Relaxed structures: Fm-3m TiN(100) on I4/mcm W2B(211)

8 cells of TiN(100) on 2 of W2B(211), with [010] along [11-3]; the film is strained by −3.1% and −4.3% in the plane and +1.4% along its normal. The learned potential PET-MAD placed the film on the substrate, for up to three pairs of terminations. DFT then relaxed up to 6 Å on each side of the interface, with the rest of the substrate held and the rest of the film rigid, and the same atoms of each slab alone.

The interface (24 B, 48 N, 48 Ti and 48 W atoms), relaxed in r2SCAN+rVV10:
168
Lattice="3.6976 7.2473 0 -5.4687 7.2473 0 0 0 38.4" pbc="T T F"
B 0.942 3.391 6.811
B 0.056 10.638 6.811
W -1.242 6.94 7.036
W 3.341 6.94 7.036
W -1.359 3.904 7.149
W -2.245 11.151 7.149
B -0.114 2.01 7.231
B -0.999 9.258 7.231
W -3.366 8.649 7.285
W 1.217 8.649 7.285
W -3.578 5.61 7.49
W 1.005 5.61 7.49
B -2.519 7.131 8.943
B 2.064 7.131 8.943
W 0.876 3.412 9.106
W -0.01 10.659 9.106
W -4.766 7.669 9.315
W -0.183 7.668 9.315
W -1.306 5.152 9.373
W -2.192 12.4 9.373
W -1.438 2.178 9.664
W -2.324 9.425 9.664
B -3.567 5.696 9.845
B 1.016 5.696 9.845
B -0.362 3.785 11.089
B -1.248 11.033 11.089
W -2.463 7.218 11.231
W 2.12 7.218 11.231
W 0.79 1.816 11.6
W -2.604 4.214 11.552
W 1.979 4.214 11.552
W -0.096 9.064 11.6
W -0.188 6.051 11.951
W -1.073 13.299 11.951
B -1.502 2.155 12.126
B -2.387 9.402 12.126
B -3.62 7.693 13.225
B 0.963 7.693 13.225
W -0.351 3.796 13.4
W -1.236 11.043 13.4
W -0.434 0.792 13.746
W -2.554 5.644 13.814
W 2.045 5.641 13.794
W -1.317 8.047 13.762
W 1.041 9.879 14.143
W -3.524 9.87 14.159
B -0.23 6.026 14.294
B -1.081 13.292 14.282
B -1.547 4.224 15.497
B -2.431 11.429 15.526
W 0.886 7.659 15.596
W -3.694 7.655 15.657
W 0.774 4.674 15.936
W -0.367 2.223 15.986
W -0.115 11.906 16.009
W -1.296 9.449 16.093
W 3.187 6.436 16.238
W -1.429 6.498 16.287
B 1.062 9.943 16.443
B -3.525 9.926 16.508
W -1.569 4.31 17.838
B -4.911 7.941 17.752
B -0.394 7.951 17.813
W -2.457 11.473 17.893
W 1.999 8.438 18.016
W 0.843 6.012 18.137
W -2.618 8.563 18.349
W 0.578 2.963 18.387
W -3.78 5.969 18.351
B 3.166 6.508 18.396
W -0.026 10.168 18.495
B -1.42 6.524 18.558
Ti -0.414 7.947 20.267
Ti 3.181 6.254 20.544
Ti -2.313 4.458 20.588
N -0.418 3.477 20.692
Ti 0.456 5.262 20.672
N -2.255 8.896 20.714
Ti 2.333 8.983 20.651
N 0.433 9.841 20.677
N -0.433 12.604 20.741
Ti -3.166 7.121 20.814
Ti -1.4 10.759 20.781
N 1.357 7.143 20.909
Ti -4.056 9.798 20.851
N -3.154 11.677 20.923
N -1.331 6.222 20.989
N -5.036 8.012 20.966
N -2.29 4.397 22.895
Ti 1.376 7.131 22.932
N 2.307 8.94 22.93
Ti 0.477 9.832 22.931
N -1.338 10.745 22.921
Ti -0.466 3.502 22.967
N 0.475 5.306 22.961
Ti -1.341 6.215 23.002
N -3.191 7.123 22.958
Ti -5.048 8.02 22.999
N -0.435 8.031 22.975
Ti -2.241 8.919 23.009
N -4.094 9.835 22.961
Ti -3.162 11.668 23
Ti -0.413 12.557 22.96
N -2.25 13.465 22.973
N -0.46 3.498 25.134
Ti -2.283 4.402 25.086
Ti 0.469 5.309 25.116
Ti -3.193 7.12 25.095
Ti -0.43 8.025 25.126
N -2.264 8.933 25.144
Ti 2.314 8.935 25.102
Ti -4.099 9.839 25.088
N 0.487 9.839 25.119
Ti -1.337 10.745 25.076
N -0.417 12.556 25.133
Ti -2.252 13.467 25.125
N -1.36 6.216 25.163
N 1.391 7.122 25.155
N -5.024 8.027 25.162
N -3.171 11.653 25.156
Ti -0.457 3.498 27.304
N -2.285 4.403 27.274
N 0.469 5.309 27.274
Ti -1.362 6.216 27.304
N -3.19 7.121 27.274
Ti 1.392 7.122 27.304
Ti -5.021 8.028 27.304
N -0.436 8.027 27.274
Ti -2.267 8.934 27.304
N 2.318 8.933 27.274
N -4.095 9.839 27.274
Ti 0.487 9.84 27.304
N -1.341 10.745 27.274
Ti -3.172 11.652 27.304
Ti -0.418 12.557 27.304
N -2.246 13.463 27.274
N -0.458 3.496 29.429
Ti -2.289 4.402 29.409
Ti 0.464 5.308 29.409
N -1.363 6.214 29.429
Ti -3.194 7.12 29.409
N 1.391 7.12 29.429
N -5.022 8.026 29.429
Ti -0.441 8.026 29.409
N -2.268 8.932 29.429
Ti 2.313 8.932 29.409
Ti -4.099 9.838 29.409
N 0.486 9.838 29.429
Ti -1.346 10.744 29.409
N -3.173 11.65 29.429
N -0.419 12.556 29.429
Ti -2.25 13.462 29.409
Ti -0.457 3.496 31.446
Ti -1.362 6.214 31.446
Ti 1.391 7.12 31.446
Ti -5.021 8.026 31.446
Ti -2.267 8.932 31.446
Ti 0.486 9.838 31.446
Ti -3.172 11.65 31.446
Ti -0.418 12.556 31.446
N -2.286 4.404 31.671
N 0.468 5.31 31.671
N -3.191 7.122 31.671
N -0.437 8.028 31.671
N 2.316 8.934 31.671
N -4.096 9.84 31.671
N -1.342 10.746 31.671
N -2.247 13.463 31.671

The strained slab of Fm-3m TiN(100) alone (48 N and 48 Ti atoms), relaxed in r2SCAN+rVV10:
96
Lattice="3.6976 7.2473 0 -5.4687 7.2473 0 0 0 24" pbc="T T F"
N -0.432 3.501 6.558
N -1.337 6.219 6.558
N 1.417 7.125 6.558
N -4.996 8.031 6.558
N -2.242 8.937 6.558
N 0.512 9.843 6.558
N -3.147 11.655 6.558
N -0.393 12.56 6.558
Ti -2.262 4.407 6.753
Ti 0.492 5.313 6.753
Ti -3.167 7.125 6.753
Ti -0.413 8.031 6.753
Ti 2.341 8.937 6.753
Ti -4.072 9.843 6.753
Ti -1.318 10.749 6.753
Ti -2.223 13.466 6.753
Ti -0.432 3.501 8.814
N -2.262 4.407 8.755
N 0.492 5.313 8.755
Ti -1.337 6.219 8.814
N -3.167 7.125 8.755
Ti 1.416 7.125 8.814
Ti -4.996 8.031 8.814
N -0.413 8.031 8.755
Ti -2.242 8.937 8.814
N 2.341 8.937 8.755
N -4.072 9.843 8.755
Ti 0.512 9.843 8.814
N -1.318 10.749 8.755
Ti -3.147 11.655 8.814
Ti -0.393 12.561 8.814
N -2.223 13.466 8.755
Ti -2.262 4.407 10.872
Ti 0.492 5.313 10.872
Ti -3.167 7.125 10.872
Ti -0.413 8.031 10.872
Ti 2.341 8.937 10.872
Ti -4.072 9.843 10.872
Ti -1.318 10.749 10.872
Ti -2.223 13.466 10.872
N -0.432 3.501 10.951
N -1.337 6.219 10.951
N 1.417 7.125 10.951
N -4.996 8.031 10.951
N -2.242 8.937 10.951
N 0.511 9.843 10.951
N -3.147 11.655 10.951
N -0.393 12.56 10.951
Ti -0.432 3.502 13.088
N -2.261 4.407 13.059
N 0.493 5.313 13.059
Ti -1.337 6.22 13.088
N -3.166 7.125 13.059
Ti 1.416 7.125 13.088
Ti -4.996 8.031 13.088
N -0.412 8.03 13.059
Ti -2.242 8.937 13.088
N 2.342 8.936 13.059
N -4.071 9.842 13.059
Ti 0.511 9.843 13.088
N -1.317 10.748 13.059
Ti -3.147 11.655 13.088
Ti -0.394 12.561 13.088
N -2.222 13.466 13.059
N -0.434 3.5 15.213
Ti -2.265 4.406 15.193
Ti 0.489 5.312 15.193
N -1.339 6.218 15.213
Ti -3.17 7.124 15.193
N 1.415 7.123 15.213
N -4.997 8.029 15.213
Ti -0.416 8.029 15.193
N -2.244 8.935 15.213
Ti 2.338 8.935 15.193
Ti -4.075 9.841 15.193
N 0.51 9.841 15.213
Ti -1.321 10.747 15.193
N -3.149 11.653 15.213
N -0.395 12.559 15.213
Ti -2.226 13.465 15.193
Ti -0.433 3.5 17.23
Ti -1.338 6.218 17.23
Ti 1.416 7.124 17.23
Ti -4.997 8.03 17.23
Ti -2.243 8.935 17.23
Ti 0.511 9.841 17.23
Ti -3.148 11.653 17.23
Ti -0.394 12.559 17.23
N -2.262 4.408 17.456
N 0.492 5.313 17.456
N -3.167 7.125 17.456
N -0.413 8.031 17.456
N 2.341 8.937 17.456
N -4.072 9.843 17.456
N -1.318 10.749 17.456
N -2.223 13.467 17.456
